Relaxed structures: amorphous Ge29Sb18S53

A learned potential made each cell by melting and quenching, and DFT then relaxed it at 0 K.

A cell of the glass, with its volume free (29 Ge, 53 S and 18 Sb atoms), relaxed in r2SCAN+rVV10:
100
Lattice="13.7006 0 0 0 13.7006 0 0 0 13.7006" pbc="T T T"
S 7.233 7.192 0.721
S 2.384 3.624 0.842
S 12.429 2.241 1.012
Ge 3.177 5.659 1.028
S 10.821 6.344 1.195
S 5.945 0.614 1.319
S 9.706 13.271 1.262
S 2.293 0.077 1.397
Ge 10.653 11.125 1.407
Sb 4.285 12.335 1.46
Sb 12.839 9.589 1.554
Ge 6.535 5.294 1.73
S 1.447 7.011 1.69
S 6.973 10.898 1.663
Ge 7.591 13.065 1.998
Ge 13.581 5.3 2.559
S 4.069 9.101 2.653
S 4.609 5.613 2.763
S 12.798 13.17 3.033
Ge 13.691 1.685 3.099
S 8.083 4.501 3.108
Ge 10.05 6.962 3.227
Sb 0.758 11.178 3.283
S 9.906 10.046 3.382
Ge 2.01 8.513 3.496
Ge 7.826 10.783 3.758
S 12.366 6.91 3.92
S 4.308 12.468 4.004
S 7.89 12.967 4.232
S 11.884 2.526 4.521
S 1.196 4.737 4.455
Ge 4.523 10.304 4.475
S 5.774 2.575 4.935
Ge 7.01 4.407 5.114
Sb 11.385 12.31 5.11
Ge 2.221 6.669 5.154
S 6.623 9.641 5.182
S 12.945 10.405 5.159
S 6.048 6.3 5.787
Sb 2.203 1.455 5.912
Sb 12.802 5.665 6.081
S 3.155 9.786 6.114
Ge 4.177 3.161 6.419
Ge 12.532 1.947 6.543
S 8.712 4.204 6.505
Ge 4.004 5.62 6.451
S 12.962 13.455 6.733
Sb 9.006 1.75 6.761
S 0.782 7.275 6.791
S 10.993 7.481 6.845
S 10.04 10.936 7.14
Sb 5.783 12.853 7.183
S 0.721 2.778 7.399
Ge 5.104 9.031 7.618
Ge 3.326 0.029 7.937
S 10.979 2.595 8.014
Sb 12.061 9.649 8.11
S 7.779 8.155 8.299
Ge 5.112 2.711 8.669
Ge 10.173 12.714 8.694
Sb 9.783 6.582 8.796
S 5.508 11.025 8.81
Sb 1.879 11.667 8.801
Ge 3.752 6.08 8.889
Sb 7.178 1.034 8.972
S 3.425 1.551 9.632
S 4.126 8.119 9.613
S 0.531 8.689 9.614
S 5.446 4.713 9.701
S 12.228 5.331 9.672
Sb 13.666 13.598 9.732
S 1.947 5.209 9.896
Ge 8.402 9.44 9.951
S 11.958 11.776 9.968
S 8.519 11.663 10.117
S 10.565 8.582 10.191
Ge 0.271 6.67 10.403
Sb 10.68 1.541 11.11
Sb 3.514 10.806 11.138
S 0.485 2.965 11.636
Ge 11.485 4.188 11.638
S 7.079 9.218 11.716
S 9.279 5.05 11.842
S 8.495 1.61 12.221
Ge 2.761 3.107 12.187
S 4.249 12.944 12.176
S 0.549 13.167 12.183
Sb 6.151 6.234 12.26
Sb 13.572 9.655 12.382
S 13.491 7.12 12.536
Ge 7.984 11.284 12.613
Ge 2.526 0.603 12.88
S 3.837 6.74 12.885
S 2.173 9.993 13.081
Ge 9.518 7.195 13.185
S 9.979 10.204 13.206
Sb 12.062 0.218 13.364
Ge 13.379 4.165 13.426
Ge 8.822 3.414 13.61
S 6.31 4.003 13.581

A cell of the glass, with its volume free (29 Ge, 53 S and 18 Sb atoms), relaxed in r2SCAN+rVV10:
100
Lattice="13.7914 0 0 0 13.7914 0 0 0 13.7914" pbc="T T T"
Sb 7.236 10.403 0.209
Ge 1.863 10.977 0.447
S 8.81 1.175 0.477
S 10.744 6.25 0.534
Ge 4.034 3.009 0.938
S 0.496 5.717 0.87
S 1.984 2.182 1.274
S 8.559 8.924 1.75
S 12.186 9.636 1.657
S 2.578 12.681 1.73
Ge 9.865 4.496 1.782
Ge 7.263 7.134 1.758
S 9.904 12.359 1.88
S 2.052 9.388 1.988
Ge 0.97 3.962 2.14
S 5.175 7.536 2.536
Ge 5.583 11.113 2.734
S 5.304 3.251 2.79
Ge 11.7 11.418 2.918
S 8.195 5.566 2.997
S 5.817 13.371 3.083
S 13.074 2.963 3.173
Sb 10.352 1.437 3.29
Sb 11.292 7.986 3.281
Ge 3.059 10.995 3.287
Sb 13.575 13.308 3.475
S 2.273 5.066 3.551
Ge 11.654 4.714 3.835
S 13.561 7.718 4.241
Ge 3.638 3.442 4.27
S 8.791 13.719 4.527
Ge 5.473 8.393 4.584
S 2.864 1.421 4.726
S 6.684 10.229 4.66
Ge 1.1 11.387 4.786
Ge 4.462 13.127 4.823
S 10.25 3.233 5.071
Sb 10.789 10.235 5.141
S 3.472 8.777 5.518
S 12.325 0.025 5.604
S 9.733 6.706 5.84
Sb 13.438 5.304 5.958
S 6.278 6.823 6.031
Sb 13.428 9.475 6.012
S 6.773 2.71 6.312
S 3.99 4.296 6.33
Ge 7.998 0.802 6.375
S 1.814 12.477 6.681
Ge 8.141 8.265 6.77
Sb 11.951 2.91 6.931
S 6.213 13.255 6.944
Ge 11.386 6.335 7.275
Ge 13.589 13.122 7.335
Sb 2.816 2.339 7.365
Sb 4.194 7.474 7.563
Ge 10.32 11.879 7.568
Ge 5.365 1.465 7.722
S 9.329 1.191 8.085
S 12.495 11.456 8.358
S 10.762 4.519 8.493
Ge 7.994 3.15 8.644
S 0.085 1.068 8.701
S 11.796 8.062 8.709
S 5.516 9.201 8.772
S 8.327 6.996 8.87
S 9.149 10.599 9.217
S 1.842 8.488 9.388
S 6.321 1.792 9.719
Ge 9.846 8.547 9.66
Sb 13.157 3.879 10.048
S 5.129 5.899 9.983
Ge 6.473 7.687 10.132
Sb 1.827 10.867 10.052
Ge 3.179 2.874 10.165
S 3.372 0.559 10.266
Ge 0.999 0.396 10.802
S 11.201 0.419 11.361
S 9.293 3.639 11.423
S 12.809 5.861 11.412
S 1.243 2.75 11.509
Sb 2.245 7.237 11.515
Ge 11.31 2.624 11.575
Sb 13.267 10.24 11.627
Sb 5.305 3.815 11.668
S 9.883 8.098 11.819
Sb 8.854 0.012 12.107
Ge 7.646 8.346 12.259
Ge 3.305 10.594 12.266
S 5.016 12.046 12.347
S 4.158 8.533 12.368
Ge 3.474 13.777 12.766
S 0.604 8.453 12.906
S 5.138 1.53 13.421
S 7.004 6.504 13.399
Sb 9.916 11.403 13.396
Ge 12.469 5.124 13.507
S 13.696 11.822 13.46
S 4.019 4.887 13.583
S 12.123 2.925 13.66
Sb 8.171 3.458 13.661

A cell of the glass, with its volume free (29 Ge, 53 S and 18 Sb atoms), relaxed in r2SCAN+rVV10:
100
Lattice="13.7291 0 0 0 13.7291 0 0 0 13.7291" pbc="T T T"
S 12.413 13.146 0.057
S 2.596 4.061 0.284
S 8.532 13.38 0.316
Ge 1.936 12.768 0.718
S 4.408 13.228 0.796
Sb 0.989 9.158 1.019
Ge 6.136 5.519 1.243
S 10.858 7.681 1.375
S 7.221 10.232 1.791
Ge 10.493 10.022 1.906
S 12.973 10.482 2.321
Sb 5.871 3.185 2.528
S 10.392 4.421 2.592
Sb 7.584 7.493 2.65
Sb 2.99 3.677 2.716
Sb 0.05 5.232 2.881
S 2.217 1.245 2.981
S 3.585 6.729 3.004
Ge 1.429 7.49 3.045
Ge 4.454 13.712 3.136
S 3.928 11.267 3.406
Sb 11.296 6.482 3.534
S 12.437 1.643 3.624
Ge 6.006 10.549 3.626
S 10.294 12.76 3.65
S 9.64 9.345 4.112
S 6.111 8.424 4.403
Ge 10.898 3.429 4.64
S 8.874 2.268 4.657
S 7.925 5.737 4.651
Ge 5.957 4.598 4.775
Sb 12.749 10.263 4.807
Ge 0.775 1.646 4.962
Ge 9.146 11.354 4.966
S 7.001 12.004 4.991
Ge 11.843 13.674 4.957
Ge 3.968 6.052 5.161
Sb 1.406 8.865 5.343
S 0.022 12.51 5.279
Sb 0.21 4.393 5.632
S 2.718 4.344 5.897
S 5.867 3.079 6.438
Ge 7.986 7.453 6.427
Sb 2.909 11.152 6.526
Ge 7.998 2.454 6.688
S 11.396 1.018 6.848
S 4.918 9.768 6.952
S 9.956 11.254 7.03
Ge 0.214 7.133 7.131
Ge 4.418 7.588 7.086
S 9.877 5.677 7.419
S 11.932 8.327 7.441
S 7.654 0.434 7.574
S 6.269 6.489 7.684
S 3.046 0.584 7.766
Sb 9.901 13.415 8.327
Ge 8.992 3.884 8.504
S 1.761 10.769 8.652
Ge 1.393 8.538 8.828
Ge 11.331 6.743 8.868
S 3.285 7.223 8.989
Sb 0.952 1.08 9.122
Ge 6.321 11.248 9.197
Sb 4.327 1.991 9.295
S 12.95 5.324 9.295
S 7.666 9.19 9.294
S 10.458 2.565 9.492
S 2.211 3.026 9.989
S 8.13 5.147 10.154
Sb 9.915 9.866 10.194
S 12.371 12.451 10.466
S 7.834 12.524 10.579
Sb 5.839 7.961 10.714
S 10.47 7.528 10.764
S 4.804 10.224 10.779
S 0.604 8.5 10.95
S 4.348 0.136 11.084
Ge 2.07 13.597 11.292
Sb 1.161 6.141 11.423
S 7.367 1.832 11.523
S 13.005 2.157 11.488
Sb 11.302 3.956 11.459
S 4.995 4.543 11.451
Ge 7.15 4.032 11.835
Ge 11.669 0.32 11.888
S 1.844 11.597 12.27
Ge 9.325 1.112 12.522
Ge 12.987 11.288 12.458
S 9.707 10.262 12.613
Ge 7.942 11.708 12.641
S 3.144 7.313 12.783
S 6.792 8.265 12.97
S 1.813 1.116 13.185
Ge 4.212 1.533 13.228
S 13.226 5.824 13.193
Ge 12.488 8.07 13.315
Ge 4.225 5.475 13.414
Sb 5.663 10.41 13.376
S 10.25 2.828 13.525
S 7.915 5.112 13.614

A cell of the glass, with its volume free (29 Ge, 53 S and 18 Sb atoms), relaxed in r2SCAN+rVV10:
100
Lattice="13.6806 0 0 0 13.6806 0 0 0 13.6806" pbc="T T T"
Ge 4.179 0.429 0.245
S 13.548 7.829 0.266
Ge 6.337 11.455 0.478
S 2.211 13.195 0.469
S 3.09 6.492 0.566
S 10.645 0.739 0.663
S 3.765 2.628 0.725
Ge 11.616 6.375 0.69
S 13.077 11.478 0.86
S 9.378 3.88 1.035
Sb 8.31 1.414 1.112
Ge 5.41 4.63 1.344
S 6.734 9.734 1.817
S 5.544 13.157 1.752
S 2.427 9.675 1.878
S 13.247 5.124 2.1
S 10.961 8.218 2.122
S 10.125 11.325 2.288
S 0.508 1.615 2.477
Ge 2.502 7.482 2.473
Ge 0.428 10.407 2.544
S 7.651 6.661 2.601
Ge 2.645 2.312 2.738
S 6.502 3.228 2.932
Ge 12.238 3.093 3.007
Ge 8.279 4.55 2.957
Ge 10.783 13.624 2.976
S 8.631 0.751 3.411
Ge 12.738 8.645 3.526
Ge 0.441 6.576 3.626
Sb 8.179 10.594 3.603
S 2.865 4.269 3.745
S 4.279 7.45 3.812
Sb 9.281 7.804 4.043
S 1.006 11.971 4.004
S 3.763 1.01 4.147
S 9.764 4.384 4.546
Sb 3.741 9.666 4.798
S 12.859 3.228 5.231
S 11.696 9.66 5.216
Ge 3.817 2.938 5.446
Ge 13.579 5.273 5.684
Sb 12.927 11.799 5.735
S 1.727 8.562 5.798
S 6.322 12.565 5.773
S 6.163 5.464 5.889
S 9.98 12.959 6.149
Ge 8.82 2.932 6.163
Ge 6.181 3.212 6.317
S 11.919 6.545 6.537
S 5.385 9.119 6.664
Sb 1.715 2.504 7.096
Sb 8.056 6.449 7.145
Ge 0.993 10.245 7.118
Ge 8.082 12.282 7.116
S 1.46 4.962 7.228
S 2.824 11.597 7.294
Sb 5.498 0.537 7.436
Sb 10.321 1.125 7.777
S 8.415 10.243 7.821
S 9.015 4.354 7.94
S 12.808 0.28 8.126
Sb 4.187 6.585 8.192
Ge 4.27 10.19 8.279
S 7.675 0.335 8.566
S 5.545 3.19 8.674
Ge 11.972 6.136 8.722
S 11.885 10.347 8.926
S 12.293 3.991 9.24
Ge 0.341 9.299 9.376
S 3.242 8.601 9.453
Sb 6.655 7.031 9.6
S 10.155 7.098 9.565
S 5.648 11.325 9.63
Sb 3.016 2.283 9.674
S 0.072 7.095 9.696
Sb 12.491 12.596 10.083
Sb 9.66 10.241 10.167
Ge 6.392 4.503 10.34
Sb 2.779 5.084 10.38
S 10.071 12.751 10.463
S 2.138 11.909 10.86
S 0.788 1.766 10.977
Ge 4.311 11.903 11.355
S 7.859 3.304 11.548
Sb 11.315 3.68 11.497
Ge 1.477 9.8 11.558
Ge 10.651 6.463 11.848
S 5.044 0.299 11.863
S 4.719 4.708 11.867
Ge 1.736 7.163 12.506
S 10.847 9.533 12.484
Sb 0.41 3.684 12.561
S 8.485 6.684 12.682
S 7.953 12.162 12.837
Ge 13.013 9.866 12.915
S 4.674 10.47 13.016
Ge 7.612 4.721 13.35
Sb 0.229 0.994 13.584
Ge 10.225 11.928 13.558

A cell of the glass, with its volume free (29 Ge, 53 S and 18 Sb atoms), relaxed in r2SCAN+rVV10:
100
Lattice="13.7783 0 0 0 13.7783 0 0 0 13.7783" pbc="T T T"
S 13.662 9.242 0.124
Sb 0.334 1.584 0.239
Sb 9.529 7.607 0.324
S 0.041 3.971 0.649
S 8.708 13.089 0.691
S 11.644 6.528 0.958
Ge 1.68 8.387 1.143
Ge 6.582 12.447 1.213
S 8.076 2.722 1.327
Ge 4.788 8.89 1.334
Ge 1.915 4.788 1.632
S 10.209 10.012 1.559
Sb 2.802 0.842 1.659
Ge 10.422 2.463 1.666
Sb 5.874 5.683 1.711
Ge 12.544 9.935 1.999
S 2.905 10.055 1.995
S 13.235 12.122 2.223
S 6.678 10.501 2.31
S 5.594 0.094 2.554
S 1.175 6.722 2.576
S 8.733 7.085 2.603
Ge 10.758 6.227 3.019
Ge 7.007 1.865 3.127
Ge 5.217 3.56 3.23
S 4.797 7.31 3.29
Sb 2.619 3.04 3.539
S 10.441 4.077 3.591
S 9.922 0.314 3.886
S 13.191 1.89 3.884
S 2.379 12.893 4.237
Ge 0.39 11.889 4.254
Ge 12.044 9.418 4.483
Ge 6.784 11.2 4.571
S 11.938 7.068 4.656
Ge 3.528 5.803 4.902
S 0.582 9.763 4.893
Ge 7.835 0.457 5.074
Ge 11.743 0.698 5.055
Ge 12.423 3.767 5.077
Ge 9.536 11.051 5.134
S 5.693 4.669 5.201
Sb 7.28 8.562 5.413
Sb 4.273 10.4 5.411
S 4.805 1.124 5.622
S 12.735 12.627 5.827
Ge 2.619 0.34 6.326
S 8.043 2.485 6.484
S 9.331 9.26 6.623
S 11.467 2.104 6.787
S 3.599 6.894 6.945
S 9.432 12.752 7.045
Sb 5.603 2.893 7.08
S 5.704 9.338 7.136
S 3.648 12.072 7.249
S 13.646 6.858 7.29
S 1.928 3.736 7.418
S 7.505 6.243 7.691
Ge 1.805 5.968 7.876
S 12.149 10.049 8.044
Ge 9.491 1.328 8.109
Sb 9.932 6.531 8.423
Sb 2.081 9.998 8.445
Ge 5.732 12.642 8.372
Ge 13.742 11.821 8.535
Ge 13.657 8.409 9.032
Sb 10.023 11.249 8.978
S 0.985 0.7 9.297
Ge 1.194 2.928 9.391
S 4.71 0.645 9.53
S 11.407 13.295 9.467
S 9.804 4.444 9.742
S 13.02 3.878 9.824
Sb 6.81 7.144 9.832
S 2.115 6.501 10.022
S 5.289 10.887 10.059
S 9.077 8.06 10.179
Ge 2.82 13.765 10.51
S 12.291 7.414 10.576
S 8.02 13.185 10.771
Ge 7.943 4.924 10.887
S 0.062 11.285 10.899
S 6.609 3.159 10.951
S 2.617 3.52 10.995
Sb 2.693 11.107 11.039
Sb 0.106 5.661 11.322
Ge 6.6 11.745 11.636
Sb 12.239 13.013 11.743
S 10.008 1.91 12.032
S 10.981 10.928 12.092
Ge 2.444 1.694 12.303
Sb 7.639 1.432 12.465
S 7.653 10.011 12.653
S 8.609 5.202 13.088
Sb 10.822 4.042 13.156
S 5.217 12.504 13.21
S 2.99 7.661 13.255
Sb 3.752 5.25 13.545
Ge 9.367 11.147 13.578
S 4.147 2.176 13.721

A cell of the glass, with its volume free (29 Ge, 53 S and 18 Sb atoms), relaxed in r2SCAN+rVV10:
100
Lattice="13.8116 0 0 0 13.8116 0 0 0 13.8116" pbc="T T T"
Sb 10.998 13.423 0.199
S 1.263 1.282 0.413
S 5.617 9.697 0.484
S 2.073 10.953 0.562
S 12.793 11.778 0.579
Sb 5.985 2.796 0.862
S 0.043 4.544 1.052
S 9.999 3.861 1.227
S 13.567 8.105 1.177
Sb 10.196 7.996 1.487
Sb 3.694 6.456 1.589
Ge 3.879 10.212 1.717
Sb 2.013 3.117 1.772
Sb 8.414 1.653 1.898
Sb 7.578 7.314 1.866
Ge 5.126 13.297 1.862
Ge 0.989 6.368 1.957
S 7.347 12.989 1.964
Ge 11.321 5.426 2.4
S 4.649 1.55 2.543
Sb 0.286 12.526 2.558
S 3.394 8.467 3.018
S 4.123 11.836 3.224
S 9.999 11.471 3.269
S 12.379 0.255 3.618
S 7.488 8.99 3.63
S 6.373 4.681 3.688
S 13.605 10.373 3.735
S 0.884 2.504 3.869
S 0.448 6.397 4.139
Sb 7.427 2.569 4.532
S 11.391 4.542 4.504
Ge 10.958 12.815 4.726
Sb 9.66 9.524 4.751
Ge 1.1 4.414 5.018
S 3.302 4.771 5.24
Ge 9.469 4.067 5.532
S 9.67 0.646 5.63
Ge 6.416 5.864 5.629
Ge 13.758 11.042 5.835
Sb 5.313 8.435 5.858
S 4.119 1.322 6.049
S 8.625 6.131 5.966
S 1.482 12.645 5.952
S 8.194 10.946 6.158
S 5.057 11.843 6.431
S 11.712 11.708 6.518
Ge 4.11 3.403 6.816
Ge 13.508 1.902 6.927
S 0.062 4.228 6.934
S 3.208 7.664 6.915
Ge 5.814 0.095 7.113
S 0.174 9.329 7.234
S 6.026 4.396 7.351
Ge 3.054 11.816 7.366
Sb 8.601 13.695 7.73
S 9.879 8.299 7.807
Ge 2.327 9.481 7.883
Ge 10.066 3.422 7.958
Ge 8.161 9.72 8.033
S 6.181 8.694 8.157
Ge 1.61 1.524 8.734
S 8.383 2.12 8.709
S 11.958 2.302 8.759
S 3.053 3.411 8.811
S 13.328 12.818 9.179
Ge 3.171 13.454 9.168
S 5.331 0.207 9.331
Ge 11.239 0.043 9.464
S 11.954 6.409 9.746
S 1.583 6.461 9.665
Ge 10.052 5.183 9.793
Sb 11.321 8.772 9.758
S 8.391 10.827 9.922
Sb 7.806 6.64 10.061
Ge 2.087 8.582 10.207
Ge 4.492 4.813 10.357
S 0.836 1.832 10.911
S 2.652 12.431 11.042
S 6.441 3.58 11.175
S 3.96 8.375 11.445
S 10.425 3.732 11.49
Sb 8.99 8.861 11.474
S 0.392 9.495 11.512
Sb 0.228 13.179 11.48
S 11.563 0.601 11.781
Sb 1.069 5.553 11.892
Ge 5.791 1.358 12.303
Ge 2.782 1.629 12.322
S 3.145 4.127 12.274
S 8.059 0.6 12.386
Ge 5.593 11.268 12.488
Sb 6.977 5.592 12.582
Ge 9.52 4.932 13.11
Ge 2.786 7.333 13.056
S 10.704 6.867 13.157
Ge 7.642 12.463 13.389
S 9.663 11.464 13.453
Ge 1.227 9.052 13.569
S 4.472 13.058 13.587
